Relaxed surfaces of KAs4O6I (P6/mmm)

Miller indices refer to the conventional cell with roughly a = 5.3 Å, c = 9.0 Å. A slab's termination, or an adsorbate's site, needn't be the most stable one. Unless it was free, the lattice is the bulk crystal's, which may come from another functional.

A (0001) slab (16 As, 4 I, 4 K and 24 O atoms), relaxed in r2SCAN+rVV10:
48
Lattice="5.3162 0 0 0 9.2079 0 0 0 33.6459" pbc="T T F"
I 0 0 8.204
As 2.658 1.534 9.738
As 2.658 7.674 9.738
As 0 3.065 9.806
As 0 6.143 9.806
O 2.658 0 10.698
O 1.346 2.328 10.743
O 3.97 2.328 10.743
O 1.346 6.88 10.743
O 3.97 6.88 10.743
O 0 4.604 10.78
K 0 0 12.261
K 2.658 4.604 12.396
O 2.658 0 13.897
O 1.329 2.304 13.91
O 3.987 2.304 13.91
O 0 4.604 13.923
O 1.329 6.904 13.91
O 3.987 6.904 13.91
As 2.658 1.53 14.871
As 0 3.065 14.883
As 0 6.143 14.883
As 2.658 7.678 14.871
I 0 0 16.832
I 2.658 4.604 16.814
As 2.658 1.539 18.763
As 0 3.074 18.774
As 0 6.134 18.774
As 2.658 7.669 18.763
O 2.658 0 19.723
O 1.329 2.3 19.736
O 3.987 2.3 19.736
O 0 4.604 19.749
O 1.329 6.908 19.736
O 3.987 6.908 19.736
K 0 0 21.25
K 2.658 4.604 21.385
O 2.658 0 22.866
O 1.312 2.276 22.902
O 4.004 2.276 22.902
O 0 4.604 22.948
O 1.312 6.932 22.902
O 4.004 6.932 22.902
As 2.658 1.539 23.84
As 2.658 7.669 23.84
As 0 3.07 23.908
As 0 6.138 23.908
I 2.658 4.604 25.442

A (0001) slab (24 As, 6 I, 6 K and 36 O atoms), relaxed in r2SCAN+rVV10 with the first 26 atoms held:
72
Lattice="5.3162 0 0 0 9.2079 0 0 0 42.6889" pbc="T T F"
I 0 0 16.823
I 2.658 4.604 16.823
As 2.658 1.535 18.763
As 0 3.069 18.763
As 0 6.139 18.763
As 2.658 7.673 18.763
O 2.658 0 19.755
O 1.329 2.302 19.755
O 3.987 2.302 19.755
O 0 4.604 19.755
O 1.329 6.906 19.755
O 3.987 6.906 19.755
K 0 0 21.344
K 2.658 4.604 21.344
O 2.658 0 22.934
O 1.329 2.302 22.934
O 3.987 2.302 22.934
O 0 4.604 22.934
O 1.329 6.906 22.934
O 3.987 6.906 22.934
As 2.658 1.535 23.926
As 0 3.069 23.926
As 0 6.139 23.926
As 2.658 7.673 23.926
I 0 0 25.866
I 2.658 4.604 25.866
I 0 0 8.204
As 2.658 1.534 9.738
As 2.658 7.674 9.738
As 0 3.065 9.806
As 0 6.143 9.806
O 2.658 0 10.698
O 1.346 2.328 10.743
O 3.97 2.328 10.743
O 1.346 6.88 10.743
O 3.97 6.88 10.743
O 0 4.604 10.78
K 0 0 12.261
K 2.658 4.604 12.396
O 2.658 0 13.897
O 1.329 2.304 13.91
O 3.987 2.304 13.91
O 0 4.604 13.923
O 1.329 6.904 13.91
O 3.987 6.904 13.91
As 2.658 1.53 14.871
As 0 3.065 14.883
As 0 6.143 14.883
As 2.658 7.678 14.871
As 2.658 1.539 27.806
As 0 3.074 27.817
As 0 6.134 27.817
As 2.658 7.669 27.806
O 2.658 0 28.766
O 1.329 2.3 28.779
O 3.987 2.3 28.779
O 0 4.604 28.792
O 1.329 6.908 28.779
O 3.987 6.908 28.779
K 0 0 30.293
K 2.658 4.604 30.428
O 2.658 0 31.909
O 1.312 2.276 31.945
O 4.004 2.276 31.945
O 1.312 6.932 31.945
O 4.004 6.932 31.945
O 0 4.604 31.991
As 2.658 1.539 32.883
As 2.658 7.669 32.883
As 0 3.07 32.951
As 0 6.138 32.951
I 2.658 4.604 34.485
